Relaxed structures from a DFT study of these cases:
- a 2-atom Sb cluster on Ru(0001)
- a single Sb adatom on Ru(0001)
- a 3-atom Sb cluster on Ru(0001)
- a 4-atom Sb cluster on Ru(0001)
- a 5-atom Sb cluster on Ru(0001)
- a 6-atom Sb cluster on Ru(0001)

They can include metastable forms and reference structures, such as a clean host or a free molecule. Learned potentials proposed many of the starting structures, and made any amorphous part.

A slab (Ru64Sb), relaxed in r2SCAN+rVV10 with the first 32 atoms held:
65
Lattice="10.7864 0 0 5.3932 9.3413 0 0 0 24.9" pbc="T T F"
Ru 0 0 2
Ru 2.697 0 2
Ru 5.393 0 2
Ru 8.09 0 2
Ru 1.348 2.335 2
Ru 4.045 2.335 2
Ru 6.742 2.335 2
Ru 9.438 2.335 2
Ru 2.697 4.671 2
Ru 5.393 4.671 2
Ru 8.09 4.671 2
Ru 10.786 4.671 2
Ru 4.045 7.006 2
Ru 6.742 7.006 2
Ru 9.438 7.006 2
Ru 12.135 7.006 2
Ru 2.697 1.557 4.127
Ru 5.393 1.557 4.127
Ru 8.09 1.557 4.127
Ru 10.786 1.557 4.127
Ru 4.045 3.892 4.127
Ru 6.742 3.892 4.127
Ru 9.438 3.892 4.127
Ru 12.135 3.892 4.127
Ru 5.393 6.228 4.127
Ru 8.09 6.228 4.127
Ru 10.786 6.228 4.127
Ru 13.483 6.228 4.127
Ru 6.742 8.563 4.127
Ru 9.438 8.563 4.127
Ru 12.135 8.563 4.127
Ru 14.831 8.563 4.127
Ru 5.396 0.001 6.248
Ru 1.348 2.335 6.244
Ru 4.046 2.337 6.248
Ru 6.745 2.337 6.248
Ru 9.443 2.335 6.244
Ru 2.699 4.675 6.244
Ru 8.092 4.675 6.244
Ru 9.438 7.006 6.244
Ru 12.139 7.006 6.244
Ru 2.698 0.001 6.251
Ru 8.093 0.002 6.251
Ru 5.396 4.673 6.25
Ru 10.789 4.672 6.251
Ru 4.055 7.012 6.255
Ru 6.736 7.012 6.255
Ru 5.396 9.334 6.255
Ru 10.788 1.545 8.307
Ru 2.696 1.564 8.307
Ru 5.395 1.558 8.303
Ru 8.095 1.564 8.307
Ru 9.362 3.848 8.341
Ru 12.216 3.848 8.341
Ru 4.041 3.894 8.307
Ru 6.75 3.894 8.307
Ru 5.395 6.218 8.307
Ru 8.08 6.236 8.307
Ru 13.496 6.236 8.307
Ru 10.788 6.321 8.341
Ru 6.753 8.57 8.307
Ru 9.444 8.559 8.307
Ru 12.134 8.559 8.307
Ru 14.823 8.57 8.307
Sb 10.79 4.673 10.397

A slab (Ru64Sb), relaxed in r2SCAN+rVV10 with the first 32 atoms held:
65
Lattice="10.7864 0 0 5.3932 9.3413 0 0 0 24.9" pbc="T T F"
Ru 0 0 2
Ru 2.697 0 2
Ru 5.393 0 2
Ru 8.09 0 2
Ru 1.348 2.335 2
Ru 4.045 2.335 2
Ru 6.742 2.335 2
Ru 9.438 2.335 2
Ru 2.697 4.671 2
Ru 5.393 4.671 2
Ru 8.09 4.671 2
Ru 10.786 4.671 2
Ru 4.045 7.006 2
Ru 6.742 7.006 2
Ru 9.438 7.006 2
Ru 12.135 7.006 2
Ru 2.697 1.557 4.127
Ru 5.393 1.557 4.127
Ru 8.09 1.557 4.127
Ru 10.786 1.557 4.127
Ru 4.045 3.892 4.127
Ru 6.742 3.892 4.127
Ru 9.438 3.892 4.127
Ru 12.135 3.892 4.127
Ru 5.393 6.228 4.127
Ru 8.09 6.228 4.127
Ru 10.786 6.228 4.127
Ru 13.483 6.228 4.127
Ru 6.742 8.563 4.127
Ru 9.438 8.563 4.127
Ru 12.135 8.563 4.127
Ru 14.831 8.563 4.127
Ru 4.048 2.328 6.226
Ru 9.441 2.337 6.248
Ru 2.699 4.672 6.245
Ru 5.396 4.672 6.246
Ru 4.047 7.008 6.246
Ru 6.753 7.013 6.226
Ru 12.13 7.012 6.226
Ru 0.005 0.003 6.255
Ru 2.698 0.003 6.253
Ru 5.397 0.003 6.253
Ru 8.09 0.003 6.255
Ru 1.352 2.334 6.254
Ru 6.744 2.334 6.255
Ru 8.095 4.675 6.255
Ru 10.787 4.675 6.254
Ru 9.441 7.006 6.253
Ru 2.696 1.557 8.304
Ru 5.398 1.556 8.304
Ru 8.093 1.559 8.309
Ru 10.788 1.559 8.308
Ru 4.047 3.881 8.333
Ru 6.755 3.888 8.313
Ru 9.441 3.893 8.308
Ru 12.126 3.887 8.312
Ru 5.407 6.236 8.333
Ru 8.095 6.227 8.304
Ru 10.786 6.228 8.304
Ru 13.474 6.235 8.334
Ru 6.744 8.568 8.304
Ru 9.441 8.565 8.303
Ru 12.136 8.567 8.304
Ru 14.834 8.577 8.313
Sb 4.047 5.45 10.465

A slab (Ru64Sb), relaxed in RPBE with the first 32 atoms held:
65
Lattice="10.9376 0 0 5.4688 9.4723 0 0 0 25.2491" pbc="T T F"
Ru 0 0 2.028
Ru 2.735 0 2.028
Ru 5.469 0 2.028
Ru 8.203 0 2.028
Ru 1.367 2.368 2.028
Ru 4.102 2.368 2.028
Ru 6.837 2.368 2.028
Ru 9.57 2.368 2.028
Ru 2.735 4.737 2.028
Ru 5.469 4.737 2.028
Ru 8.203 4.737 2.028
Ru 10.937 4.737 2.028
Ru 4.102 7.104 2.028
Ru 6.836 7.104 2.028
Ru 9.57 7.104 2.028
Ru 12.305 7.104 2.028
Ru 2.735 1.579 4.185
Ru 5.469 1.579 4.185
Ru 8.203 1.579 4.185
Ru 10.937 1.579 4.185
Ru 4.102 3.947 4.185
Ru 6.836 3.947 4.185
Ru 9.57 3.947 4.185
Ru 12.305 3.947 4.185
Ru 5.469 6.315 4.185
Ru 8.203 6.315 4.185
Ru 10.937 6.315 4.185
Ru 13.672 6.315 4.185
Ru 6.837 8.683 4.185
Ru 9.57 8.683 4.185
Ru 12.305 8.683 4.185
Ru 15.039 8.683 4.185
Ru 2.736 0.001 6.338
Ru 5.471 0.001 6.334
Ru 8.206 0.002 6.338
Ru 1.367 2.368 6.33
Ru 4.103 2.37 6.335
Ru 6.839 2.37 6.334
Ru 9.575 2.368 6.331
Ru 2.737 4.741 6.331
Ru 5.471 4.739 6.337
Ru 8.205 4.741 6.33
Ru 10.94 4.738 6.338
Ru 4.111 7.11 6.342
Ru 6.831 7.11 6.342
Ru 9.57 7.105 6.331
Ru 12.31 7.105 6.331
Ru 5.471 9.465 6.342
Ru 2.734 1.586 8.421
Ru 5.471 1.58 8.416
Ru 8.209 1.586 8.421
Ru 10.94 1.566 8.42
Ru 4.098 3.948 8.42
Ru 6.845 3.948 8.42
Ru 5.471 6.305 8.42
Ru 8.193 6.323 8.42
Ru 13.686 6.323 8.42
Ru 6.848 8.69 8.42
Ru 9.576 8.679 8.421
Ru 12.304 8.679 8.42
Ru 15.031 8.69 8.42
Ru 9.493 3.902 8.455
Ru 12.387 3.902 8.454
Ru 10.94 6.409 8.455
Sb 10.941 4.738 10.54

A slab (Ru64Sb), relaxed in PBEsol with the first 32 atoms held:
65
Lattice="10.7644 0 0 5.3822 9.3222 0 0 0 24.8492" pbc="T T F"
Ru 0 0 1.996
Ru 2.692 0 1.996
Ru 5.382 0 1.996
Ru 8.073 0 1.996
Ru 1.345 2.33 1.996
Ru 4.037 2.33 1.996
Ru 6.728 2.33 1.996
Ru 9.419 2.33 1.996
Ru 2.692 4.662 1.996
Ru 5.382 4.662 1.996
Ru 8.073 4.662 1.996
Ru 10.764 4.662 1.996
Ru 4.037 6.992 1.996
Ru 6.728 6.992 1.996
Ru 9.419 6.992 1.996
Ru 12.11 6.992 1.996
Ru 2.692 1.554 4.119
Ru 5.382 1.554 4.119
Ru 8.073 1.554 4.119
Ru 10.764 1.554 4.119
Ru 4.037 3.884 4.119
Ru 6.728 3.884 4.119
Ru 9.419 3.884 4.119
Ru 12.11 3.884 4.119
Ru 5.382 6.215 4.119
Ru 8.073 6.215 4.119
Ru 10.764 6.215 4.119
Ru 13.456 6.215 4.119
Ru 6.728 8.546 4.119
Ru 9.419 8.546 4.119
Ru 12.11 8.546 4.119
Ru 14.801 8.546 4.119
Ru 2.693 0.001 6.239
Ru 5.385 0.001 6.235
Ru 8.077 0.002 6.238
Ru 1.346 2.33 6.231
Ru 4.038 2.333 6.235
Ru 6.731 2.333 6.235
Ru 9.423 2.33 6.232
Ru 2.694 4.665 6.232
Ru 5.385 4.664 6.238
Ru 8.075 4.665 6.231
Ru 10.767 4.663 6.239
Ru 4.046 6.998 6.243
Ru 6.722 6.998 6.243
Ru 9.419 6.992 6.232
Ru 12.115 6.992 6.232
Ru 5.385 9.315 6.243
Ru 10.767 1.541 8.292
Ru 2.69 1.561 8.292
Ru 5.384 1.555 8.288
Ru 8.079 1.561 8.292
Ru 9.343 3.841 8.326
Ru 12.191 3.84 8.326
Ru 4.033 3.886 8.292
Ru 6.736 3.886 8.292
Ru 5.384 6.205 8.292
Ru 8.064 6.223 8.292
Ru 13.469 6.223 8.292
Ru 10.766 6.308 8.326
Ru 9.424 8.542 8.292
Ru 12.109 8.542 8.292
Ru 6.739 8.553 8.292
Ru 14.793 8.553 8.292
Sb 10.768 4.663 10.378

A slab (Ru64Sb2), relaxed in r2SCAN+rVV10 with the first 32 atoms held:
66
Lattice="10.7864 0 0 5.3932 9.3413 0 0 0 24.9" pbc="T T F"
Ru 0 0 2
Ru 2.697 0 2
Ru 5.393 0 2
Ru 8.09 0 2
Ru 1.348 2.335 2
Ru 4.045 2.335 2
Ru 6.742 2.335 2
Ru 9.438 2.335 2
Ru 2.697 4.671 2
Ru 5.393 4.671 2
Ru 8.09 4.671 2
Ru 10.786 4.671 2
Ru 4.045 7.006 2
Ru 6.742 7.006 2
Ru 9.438 7.006 2
Ru 12.135 7.006 2
Ru 2.697 1.557 4.127
Ru 5.393 1.557 4.127
Ru 8.09 1.557 4.127
Ru 10.786 1.557 4.127
Ru 4.045 3.892 4.127
Ru 6.742 3.892 4.127
Ru 9.438 3.892 4.127
Ru 12.135 3.892 4.127
Ru 5.393 6.228 4.127
Ru 8.09 6.228 4.127
Ru 10.786 6.228 4.127
Ru 13.483 6.228 4.127
Ru 6.742 8.563 4.127
Ru 9.438 8.563 4.127
Ru 12.135 8.563 4.127
Ru 14.831 8.563 4.127
Ru 0 -0.001 6.248
Ru 8.088 0 6.238
Ru 1.35 2.327 6.227
Ru 6.742 2.336 6.25
Ru 2.699 4.665 6.248
Ru 5.392 4.669 6.238
Ru 10.786 4.671 6.244
Ru 4.06 7.015 6.234
Ru 6.741 7.007 6.248
Ru 9.432 7.011 6.227
Ru 12.131 7.011 6.248
Ru 2.704 0.004 6.26
Ru 5.387 0.001 6.254
Ru 4.042 2.329 6.254
Ru 9.439 2.333 6.252
Ru 8.088 4.673 6.252
Ru 2.693 1.561 8.305
Ru 5.397 1.559 8.301
Ru 8.096 1.555 8.306
Ru 10.78 1.553 8.303
Ru 4.061 3.868 8.311
Ru 6.743 3.899 8.306
Ru 9.423 3.883 8.307
Ru 12.146 3.878 8.331
Ru 5.459 6.182 8.343
Ru 8.084 6.224 8.303
Ru 10.78 6.245 8.331
Ru 13.454 6.211 8.344
Ru 6.753 8.569 8.305
Ru 9.44 8.558 8.305
Ru 12.121 8.589 8.311
Ru 14.825 8.643 8.343
Sb 4.158 7.072 10.446
Sb 12.052 5.401 10.489

A slab (Ru64Sb2), relaxed in r2SCAN+rVV10 with the first 32 atoms held:
66
Lattice="10.7864 0 0 5.3932 9.3413 0 0 0 24.9" pbc="T T F"
Ru 0 0 2
Ru 2.697 0 2
Ru 5.393 0 2
Ru 8.09 0 2
Ru 1.348 2.335 2
Ru 4.045 2.335 2
Ru 6.742 2.335 2
Ru 9.438 2.335 2
Ru 2.697 4.671 2
Ru 5.393 4.671 2
Ru 8.09 4.671 2
Ru 10.786 4.671 2
Ru 4.045 7.006 2
Ru 6.742 7.006 2
Ru 9.438 7.006 2
Ru 12.135 7.006 2
Ru 2.697 1.557 4.127
Ru 5.393 1.557 4.127
Ru 8.09 1.557 4.127
Ru 10.786 1.557 4.127
Ru 4.045 3.892 4.127
Ru 6.742 3.892 4.127
Ru 9.438 3.892 4.127
Ru 12.135 3.892 4.127
Ru 5.393 6.228 4.127
Ru 8.09 6.228 4.127
Ru 10.786 6.228 4.127
Ru 13.483 6.228 4.127
Ru 6.742 8.563 4.127
Ru 9.438 8.563 4.127
Ru 12.135 8.563 4.127
Ru 14.831 8.563 4.127
Ru 2.703 0 6.245
Ru 8.082 0 6.245
Ru 10.786 0.003 6.215
Ru 2.7 4.664 6.232
Ru 8.086 4.664 6.232
Ru 10.786 4.671 6.242
Ru 9.439 7.009 6.246
Ru 12.133 7.009 6.246
Ru 5.393 0.007 6.259
Ru 1.348 2.334 6.25
Ru 4.046 2.331 6.257
Ru 6.739 2.331 6.257
Ru 9.437 2.334 6.25
Ru 5.393 4.673 6.257
Ru 6.743 7.011 6.253
Ru 14.829 7.012 6.253
Ru 10.786 1.543 8.3
Ru 2.691 1.565 8.305
Ru 5.393 1.567 8.307
Ru 8.095 1.565 8.305
Ru 4.046 3.877 8.307
Ru 6.741 3.876 8.307
Ru 9.44 3.892 8.299
Ru 12.133 3.892 8.299
Ru 8.147 6.18 8.324
Ru 10.786 6.226 8.306
Ru 13.426 6.18 8.324
Ru 6.749 8.629 8.343
Ru 9.447 8.562 8.307
Ru 12.125 8.562 8.307
Ru 14.823 8.629 8.343
Ru 5.393 6.209 8.376
Sb 6.965 7.085 10.471
Sb 14.608 7.085 10.47

A slab (Ru64Sb2), relaxed in RPBE with the first 32 atoms held:
66
Lattice="10.9376 0 0 5.4688 9.4723 0 0 0 25.2491" pbc="T T F"
Ru 0 0 2.028
Ru 2.735 0 2.028
Ru 5.469 0 2.028
Ru 8.203 0 2.028
Ru 1.367 2.368 2.028
Ru 4.102 2.368 2.028
Ru 6.837 2.368 2.028
Ru 9.57 2.368 2.028
Ru 2.735 4.737 2.028
Ru 5.469 4.737 2.028
Ru 8.203 4.737 2.028
Ru 10.937 4.737 2.028
Ru 4.102 7.104 2.028
Ru 6.836 7.104 2.028
Ru 9.57 7.104 2.028
Ru 12.305 7.104 2.028
Ru 2.735 1.579 4.185
Ru 5.469 1.579 4.185
Ru 8.203 1.579 4.185
Ru 10.937 1.579 4.185
Ru 4.102 3.947 4.185
Ru 6.836 3.947 4.185
Ru 9.57 3.947 4.185
Ru 12.305 3.947 4.185
Ru 5.469 6.315 4.185
Ru 8.203 6.315 4.185
Ru 10.937 6.315 4.185
Ru 13.672 6.315 4.185
Ru 6.837 8.683 4.185
Ru 9.57 8.683 4.185
Ru 12.305 8.683 4.185
Ru 15.039 8.683 4.185
Ru 0 -0.001 6.334
Ru 2.742 0.005 6.346
Ru 5.462 0.001 6.341
Ru 8.201 0 6.325
Ru 1.369 2.36 6.314
Ru 4.099 2.362 6.341
Ru 6.837 2.369 6.337
Ru 9.572 2.366 6.339
Ru 2.737 4.731 6.334
Ru 5.468 4.734 6.324
Ru 8.202 4.739 6.339
Ru 10.937 4.736 6.33
Ru 4.117 7.113 6.321
Ru 6.835 7.105 6.335
Ru 9.564 7.11 6.314
Ru 12.302 7.109 6.335
Ru 2.731 1.583 8.418
Ru 5.472 1.581 8.414
Ru 8.21 1.577 8.419
Ru 10.932 1.575 8.416
Ru 4.118 3.922 8.424
Ru 9.555 3.938 8.42
Ru 12.317 3.932 8.444
Ru 6.838 3.954 8.419
Ru 8.197 6.311 8.416
Ru 10.931 6.333 8.444
Ru 6.847 8.69 8.418
Ru 9.572 8.678 8.418
Ru 12.291 8.709 8.424
Ru 5.536 6.269 8.456
Ru 13.643 6.298 8.457
Ru 15.033 8.764 8.456
Sb 12.22 5.477 10.633
Sb 4.217 7.171 10.589

A slab (Ru64Sb2), relaxed in PBEsol with the first 32 atoms held:
66
Lattice="10.7644 0 0 5.3822 9.3222 0 0 0 24.8492" pbc="T T F"
Ru 0 0 1.996
Ru 2.692 0 1.996
Ru 5.382 0 1.996
Ru 8.073 0 1.996
Ru 1.345 2.33 1.996
Ru 4.037 2.33 1.996
Ru 6.728 2.33 1.996
Ru 9.419 2.33 1.996
Ru 2.692 4.662 1.996
Ru 5.382 4.662 1.996
Ru 8.073 4.662 1.996
Ru 10.764 4.662 1.996
Ru 4.037 6.992 1.996
Ru 6.728 6.992 1.996
Ru 9.419 6.992 1.996
Ru 12.11 6.992 1.996
Ru 2.692 1.554 4.119
Ru 5.382 1.554 4.119
Ru 8.073 1.554 4.119
Ru 10.764 1.554 4.119
Ru 4.037 3.884 4.119
Ru 6.728 3.884 4.119
Ru 9.419 3.884 4.119
Ru 12.11 3.884 4.119
Ru 5.382 6.215 4.119
Ru 8.073 6.215 4.119
Ru 10.764 6.215 4.119
Ru 13.456 6.215 4.119
Ru 6.728 8.546 4.119
Ru 9.419 8.546 4.119
Ru 12.11 8.546 4.119
Ru 14.801 8.546 4.119
Ru 0 -0.001 6.235
Ru 2.699 0.004 6.247
Ru 5.376 0.001 6.241
Ru 8.071 0 6.226
Ru 1.347 2.322 6.215
Ru 4.034 2.324 6.241
Ru 6.729 2.331 6.238
Ru 9.42 2.328 6.24
Ru 2.694 4.656 6.235
Ru 5.381 4.659 6.225
Ru 8.072 4.664 6.239
Ru 10.764 4.661 6.231
Ru 4.052 7.001 6.222
Ru 6.727 6.992 6.235
Ru 9.413 6.997 6.215
Ru 12.107 6.997 6.235
Ru 2.688 1.557 8.29
Ru 5.386 1.556 8.286
Ru 8.08 1.552 8.291
Ru 10.758 1.55 8.288
Ru 4.052 3.86 8.296
Ru 6.729 3.891 8.29
Ru 9.404 3.876 8.292
Ru 12.122 3.87 8.316
Ru 5.448 6.17 8.328
Ru 8.067 6.211 8.288
Ru 10.758 6.232 8.316
Ru 13.427 6.198 8.329
Ru 9.42 8.541 8.29
Ru 6.739 8.552 8.29
Ru 12.097 8.571 8.296
Ru 14.795 8.625 8.328
Sb 4.15 7.057 10.427
Sb 12.027 5.39 10.47

A slab (Ru64Sb3), relaxed in r2SCAN+rVV10 with the first 32 atoms held:
67
Lattice="10.7864 0 0 5.3932 9.3413 0 0 0 24.9" pbc="T T F"
Ru 0 0 2
Ru 2.697 0 2
Ru 5.393 0 2
Ru 8.09 0 2
Ru 1.348 2.335 2
Ru 4.045 2.335 2
Ru 6.742 2.335 2
Ru 9.438 2.335 2
Ru 2.697 4.671 2
Ru 5.393 4.671 2
Ru 8.09 4.671 2
Ru 10.786 4.671 2
Ru 4.045 7.006 2
Ru 6.742 7.006 2
Ru 9.438 7.006 2
Ru 12.135 7.006 2
Ru 2.697 1.557 4.127
Ru 5.393 1.557 4.127
Ru 8.09 1.557 4.127
Ru 10.786 1.557 4.127
Ru 4.045 3.892 4.127
Ru 6.742 3.892 4.127
Ru 9.438 3.892 4.127
Ru 12.135 3.892 4.127
Ru 5.393 6.228 4.127
Ru 8.09 6.228 4.127
Ru 10.786 6.228 4.127
Ru 13.483 6.228 4.127
Ru 6.742 8.563 4.127
Ru 9.438 8.563 4.127
Ru 12.135 8.563 4.127
Ru 14.831 8.563 4.127
Ru 0.003 0.003 6.242
Ru 2.689 0.009 6.239
Ru 8.104 0.009 6.239
Ru 1.354 2.339 6.25
Ru 4.048 2.338 6.234
Ru 6.744 2.338 6.234
Ru 5.396 4.675 6.248
Ru 10.789 4.667 6.227
Ru 4.045 7.007 6.236
Ru 6.747 7.006 6.236
Ru 9.437 7.006 6.249
Ru 12.141 7.006 6.249
Ru 5.397 0.007 6.261
Ru 9.438 2.339 6.25
Ru 2.696 4.667 6.251
Ru 8.096 4.667 6.251
Ru 2.707 1.636 8.336
Ru 5.396 1.597 8.304
Ru 8.085 1.635 8.336
Ru 10.789 1.567 8.307
Ru 4.047 3.892 8.297
Ru 6.744 3.893 8.297
Ru 9.441 3.893 8.302
Ru 12.137 3.893 8.301
Ru 5.396 6.24 8.299
Ru 8.075 6.205 8.307
Ru 10.789 6.211 8.321
Ru 13.502 6.205 8.307
Ru 6.689 8.521 8.343
Ru 14.891 8.521 8.344
Ru 9.463 8.548 8.361
Ru 12.115 8.547 8.362
Sb 2.556 0.099 10.453
Sb 8.237 0.099 10.454
Sb 10.789 7.652 10.52

A slab (Ru64Sb3), relaxed in r2SCAN+rVV10 with the first 32 atoms held:
67
Lattice="10.7864 0 0 5.3932 9.3413 0 0 0 24.9" pbc="T T F"
Ru 0 0 2
Ru 2.697 0 2
Ru 5.393 0 2
Ru 8.09 0 2
Ru 1.348 2.335 2
Ru 4.045 2.335 2
Ru 6.742 2.335 2
Ru 9.438 2.335 2
Ru 2.697 4.671 2
Ru 5.393 4.671 2
Ru 8.09 4.671 2
Ru 10.786 4.671 2
Ru 4.045 7.006 2
Ru 6.742 7.006 2
Ru 9.438 7.006 2
Ru 12.135 7.006 2
Ru 2.697 1.557 4.127
Ru 5.393 1.557 4.127
Ru 8.09 1.557 4.127
Ru 10.786 1.557 4.127
Ru 4.045 3.892 4.127
Ru 6.742 3.892 4.127
Ru 9.438 3.892 4.127
Ru 12.135 3.892 4.127
Ru 5.393 6.228 4.127
Ru 8.09 6.228 4.127
Ru 10.786 6.228 4.127
Ru 13.483 6.228 4.127
Ru 6.742 8.563 4.127
Ru 9.438 8.563 4.127
Ru 12.135 8.563 4.127
Ru 14.831 8.563 4.127
Ru 1.349 2.337 6.249
Ru 4.045 2.345 6.201
Ru 6.74 2.338 6.249
Ru 9.438 2.351 6.223
Ru 8.089 4.669 6.243
Ru 10.787 4.669 6.243
Ru 6.741 6.997 6.225
Ru 12.135 6.997 6.225
Ru 13.487 9.337 6.246
Ru 16.175 9.338 6.246
Ru 2.698 0.002 6.252
Ru 5.391 0.002 6.252
Ru 2.704 4.672 6.258
Ru 5.386 4.672 6.258
Ru 4.045 7.003 6.253
Ru 9.438 7.004 6.253
Ru 2.707 1.574 8.326
Ru 5.383 1.574 8.326
Ru 4.045 3.888 8.302
Ru 6.729 3.918 8.31
Ru 12.146 3.917 8.309
Ru 9.438 3.959 8.338
Ru 5.393 6.229 8.299
Ru 8.099 6.224 8.299
Ru 10.779 6.224 8.299
Ru 13.484 6.229 8.299
Ru 6.732 8.543 8.327
Ru 9.438 8.545 8.315
Ru 12.144 8.543 8.327
Ru 14.831 8.523 8.318
Ru 8.065 1.538 8.354
Ru 10.811 1.537 8.355
Sb 1.471 0.712 10.487
Sb 6.619 0.713 10.487
Sb 9.438 2.469 10.491

A slab (Ru64Sb3), relaxed in RPBE with the first 32 atoms held:
67
Lattice="10.9376 0 0 5.4688 9.4723 0 0 0 25.2491" pbc="T T F"
Ru 0 0 2.028
Ru 2.735 0 2.028
Ru 5.469 0 2.028
Ru 8.203 0 2.028
Ru 1.367 2.368 2.028
Ru 4.102 2.368 2.028
Ru 6.837 2.368 2.028
Ru 9.57 2.368 2.028
Ru 2.735 4.737 2.028
Ru 5.469 4.737 2.028
Ru 8.203 4.737 2.028
Ru 10.937 4.737 2.028
Ru 4.102 7.104 2.028
Ru 6.836 7.104 2.028
Ru 9.57 7.104 2.028
Ru 12.305 7.104 2.028
Ru 2.735 1.579 4.185
Ru 5.469 1.579 4.185
Ru 8.203 1.579 4.185
Ru 10.937 1.579 4.185
Ru 4.102 3.947 4.185
Ru 6.836 3.947 4.185
Ru 9.57 3.947 4.185
Ru 12.305 3.947 4.185
Ru 5.469 6.315 4.185
Ru 8.203 6.315 4.185
Ru 10.937 6.315 4.185
Ru 13.672 6.315 4.185
Ru 6.837 8.683 4.185
Ru 9.57 8.683 4.185
Ru 12.305 8.683 4.185
Ru 15.039 8.683 4.185
Ru 0.003 0.003 6.329
Ru 2.727 0.009 6.325
Ru 5.472 0.007 6.348
Ru 8.218 0.009 6.326
Ru 1.373 2.372 6.336
Ru 4.105 2.371 6.321
Ru 6.839 2.37 6.32
Ru 9.57 2.372 6.337
Ru 2.734 4.732 6.337
Ru 5.472 4.74 6.334
Ru 8.21 4.732 6.338
Ru 10.941 4.732 6.314
Ru 4.102 7.105 6.323
Ru 6.841 7.104 6.322
Ru 9.569 7.104 6.336
Ru 12.312 7.104 6.336
Ru 5.472 1.619 8.417
Ru 10.94 1.589 8.421
Ru 2.744 1.659 8.449
Ru 8.198 1.658 8.449
Ru 4.104 3.947 8.411
Ru 6.839 3.947 8.411
Ru 9.574 3.948 8.415
Ru 12.307 3.948 8.414
Ru 5.472 6.327 8.412
Ru 8.188 6.292 8.421
Ru 10.941 6.298 8.434
Ru 13.692 6.292 8.42
Ru 6.782 8.64 8.457
Ru 15.099 8.64 8.458
Ru 9.596 8.668 8.475
Ru 12.285 8.667 8.476
Sb 2.592 0.1 10.597
Sb 8.352 0.101 10.597
Sb 10.94 7.759 10.664

A slab (Ru64Sb3), relaxed in PBEsol with the first 32 atoms held:
67
Lattice="10.7644 0 0 5.3822 9.3222 0 0 0 24.8492" pbc="T T F"
Ru 0 0 1.996
Ru 2.692 0 1.996
Ru 5.382 0 1.996
Ru 8.073 0 1.996
Ru 1.345 2.33 1.996
Ru 4.037 2.33 1.996
Ru 6.728 2.33 1.996
Ru 9.419 2.33 1.996
Ru 2.692 4.662 1.996
Ru 5.382 4.662 1.996
Ru 8.073 4.662 1.996
Ru 10.764 4.662 1.996
Ru 4.037 6.992 1.996
Ru 6.728 6.992 1.996
Ru 9.419 6.992 1.996
Ru 12.11 6.992 1.996
Ru 2.692 1.554 4.119
Ru 5.382 1.554 4.119
Ru 8.073 1.554 4.119
Ru 10.764 1.554 4.119
Ru 4.037 3.884 4.119
Ru 6.728 3.884 4.119
Ru 9.419 3.884 4.119
Ru 12.11 3.884 4.119
Ru 5.382 6.215 4.119
Ru 8.073 6.215 4.119
Ru 10.764 6.215 4.119
Ru 13.456 6.215 4.119
Ru 6.728 8.546 4.119
Ru 9.419 8.546 4.119
Ru 12.11 8.546 4.119
Ru 14.801 8.546 4.119
Ru 2.678 0.006 6.223
Ru 5.381 0.007 6.243
Ru 8.083 0.006 6.223
Ru 10.763 0 6.23
Ru 1.347 2.331 6.238
Ru 4.038 2.33 6.224
Ru 6.724 2.33 6.224
Ru 9.416 2.331 6.238
Ru 2.687 4.656 6.238
Ru 5.381 4.662 6.237
Ru 8.075 4.656 6.239
Ru 10.763 4.655 6.22
Ru 6.73 6.989 6.226
Ru 9.414 6.986 6.236
Ru 12.113 6.986 6.236
Ru 14.797 6.989 6.226
Ru 2.697 1.625 8.32
Ru 5.381 1.589 8.295
Ru 8.066 1.625 8.32
Ru 10.764 1.562 8.296
Ru 4.036 3.882 8.284
Ru 6.726 3.882 8.284
Ru 9.417 3.884 8.287
Ru 12.11 3.884 8.287
Ru 5.381 6.221 8.285
Ru 8.055 6.189 8.295
Ru 10.763 6.199 8.315
Ru 13.472 6.189 8.295
Ru 6.673 8.5 8.327
Ru 9.438 8.529 8.328
Ru 12.088 8.529 8.328
Ru 14.853 8.5 8.327
Sb 2.564 0.078 10.433
Sb 8.198 0.078 10.433
Sb 10.764 7.686 10.498

A slab (Ru64Sb4), relaxed in r2SCAN+rVV10 with the first 32 atoms held:
68
Lattice="10.7864 0 0 5.3932 9.3413 0 0 0 24.9" pbc="T T F"
Ru 0 0 2
Ru 2.697 0 2
Ru 5.393 0 2
Ru 8.09 0 2
Ru 1.348 2.335 2
Ru 4.045 2.335 2
Ru 6.742 2.335 2
Ru 9.438 2.335 2
Ru 2.697 4.671 2
Ru 5.393 4.671 2
Ru 8.09 4.671 2
Ru 10.786 4.671 2
Ru 4.045 7.006 2
Ru 6.742 7.006 2
Ru 9.438 7.006 2
Ru 12.135 7.006 2
Ru 2.697 1.557 4.127
Ru 5.393 1.557 4.127
Ru 8.09 1.557 4.127
Ru 10.786 1.557 4.127
Ru 4.045 3.892 4.127
Ru 6.742 3.892 4.127
Ru 9.438 3.892 4.127
Ru 12.135 3.892 4.127
Ru 5.393 6.228 4.127
Ru 8.09 6.228 4.127
Ru 10.786 6.228 4.127
Ru 13.483 6.228 4.127
Ru 6.742 8.563 4.127
Ru 9.438 8.563 4.127
Ru 12.135 8.563 4.127
Ru 14.831 8.563 4.127
Ru 0.002 -0.001 6.243
Ru 1.354 2.331 6.243
Ru 4.044 2.333 6.224
Ru 9.431 2.34 6.215
Ru 8.101 4.679 6.237
Ru 13.473 4.675 6.24
Ru 4.045 7.005 6.239
Ru 6.74 6.998 6.243
Ru 12.136 7.006 6.244
Ru 8.092 9.338 6.24
Ru 10.787 9.334 6.225
Ru 13.479 9.336 6.246
Ru 6.743 2.332 6.251
Ru 5.395 4.679 6.256
Ru 10.791 4.663 6.253
Ru 9.437 7.004 6.252
Ru 2.73 1.514 8.343
Ru 5.385 1.54 8.315
Ru 8.103 1.532 8.3
Ru 10.719 1.539 8.314
Ru 9.464 3.87 8.332
Ru 10.787 6.238 8.305
Ru 5.388 6.267 8.305
Ru 8.086 6.3 8.336
Ru 13.482 6.288 8.323
Ru 6.742 8.551 8.3
Ru 9.443 8.558 8.298
Ru 12.135 8.566 8.297
Ru 14.83 8.562 8.297
Ru 4.065 3.888 8.361
Ru 6.726 3.877 8.352
Ru 12.11 3.875 8.395
Sb 1.295 2.01 10.481
Sb 5.405 2.981 10.515
Sb 8.215 4.764 10.462
Sb 13.463 4.862 10.511
